Relaxed crystal structures

TlHgCl3 (Pnma), relaxed in r2SCAN:
{"group": "Pnma", "cell": {"a": 9.259, "b": 4.381, "c": 14.069}, "sites": [["Tl", "4c", 0.9529, 0.25, 0.1646], ["Hg", "4c", 0.1712, 0.25, 0.5465], ["Cl", "4c", 0.0448, 0.25, 0.3965], ["Cl", "4c", 0.1555, 0.25, 0.9836], ["Cl", "4c", 0.2706, 0.25, 0.7036]]}

TlSrBr3 (Pnma), relaxed in r2SCAN:
{"group": "Pnma", "cell": {"a": 8.339, "b": 4.694, "c": 17.498}, "sites": [["Tl", "4c", 0.8833, 0.25, 0.2088], ["Sr", "4c", 0.2375, 0.25, 0.5419], ["Br", "4c", -0.0146, 0.25, 0.4054], ["Br", "4c", 0.1307, 0.25, 0.945], ["Br", "4c", 0.3252, 0.25, 0.7117]]}

RbRaBr3 (Pnma), relaxed in r2SCAN:
{"group": "Pnma", "cell": {"a": 8.742, "b": 4.989, "c": 18.57}, "sites": [["Rb", "4c", 0.8647, 0.25, 0.2062], ["Ra", "4c", 0.2385, 0.25, 0.5473], ["Br", "4c", 0.9926, 0.25, 0.4022], ["Br", "4c", 0.1321, 0.25, 0.9433], ["Br", "4c", 0.3466, 0.25, 0.7161]]}

RbBaBr3 (Pnma), relaxed in r2SCAN:
{"group": "Pnma", "cell": {"a": 8.611, "b": 4.897, "c": 18.407}, "sites": [["Rb", "4c", 0.8675, 0.25, 0.2046], ["Ba", "4c", 0.238, 0.25, 0.5457], ["Br", "4c", 0.9907, 0.25, 0.4047], ["Br", "4c", 0.1314, 0.25, 0.945], ["Br", "4c", 0.3402, 0.25, 0.7121]]}

RbRaBr3 (Pnma), relaxed in r2SCAN:
{"group": "Pnma", "cell": {"a": 8.716, "b": 4.83, "c": 18.522}, "sites": [["Ra", "4c", 0.8602, 0.25, 0.1966], ["Rb", "4c", 0.2143, 0.25, 0.5429], ["Br", "4c", 0.9976, 0.25, 0.3722], ["Br", "4c", 0.1305, 0.25, 0.9315], ["Br", "4c", 0.3472, 0.25, 0.7192]]}

RbRaBr3 (Pnma), relaxed in r2SCAN:
{"group": "Pnma", "cell": {"a": 12.936, "b": 4.954, "c": 12.526}, "sites": [["Ra", "4c", 0.9931, 0.25, 0.3056], ["Rb", "4c", 0.3052, 0.25, 0.5055], ["Br", "4c", 0.0451, 0.25, 0.8682], ["Br", "4c", 0.8924, 0.25, 0.5566], ["Br", "4c", 0.2334, 0.25, 0.2077]]}

TlBaBr3 (Pnma), relaxed in r2SCAN:
{"group": "Pnma", "cell": {"a": 12.481, "b": 4.833, "c": 12.261}, "sites": [["Ba", "4c", 0.9895, 0.25, 0.3092], ["Tl", "4c", 0.3116, 0.25, 0.514], ["Br", "4c", 0.0458, 0.25, 0.8673], ["Br", "4c", 0.8926, 0.25, 0.5607], ["Br", "4c", 0.2273, 0.25, 0.1996]]}

RbRaBr3 (Pnma), relaxed in r2SCAN:
{"group": "Pnma", "cell": {"a": 13.102, "b": 4.714, "c": 12.685}, "sites": [["Rb", "4c", 0.9887, 0.25, 0.3139], ["Ra", "4c", 0.3053, 0.25, 0.5073], ["Br", "4c", 0.0498, 0.25, 0.8838], ["Br", "4c", 0.8709, 0.25, 0.5557], ["Br", "4c", 0.2234, 0.25, 0.1994]]}
